Relaxed crystal structures

Li2NiO2F (C2/m), relaxed in r2SCAN+U:
{"group": "C2/m", "cell": {"a": 5.079, "b": 2.779, "c": 7.024, "beta": 92.23}, "sites": [["Ni", "2a", 0, 0, 0], ["F", "2c", 0, 0, 0.5], ["Li", "4i", 0.3323, 0, 0.337], ["O", "4i", 0.6483, 0, 0.1519]]}

Li2NiO2F (C2/m), relaxed in r2SCANh:
{"group": "C2/m", "cell": {"a": 5.063, "b": 2.762, "c": 6.997, "beta": 92.26}, "sites": [["Ni", "2a", 0, 0, 0], ["F", "2c", 0, 0, 0.5], ["Li", "4i", 0.3319, 0, 0.3367], ["O", "4i", 0.6481, 0, 0.151]]}
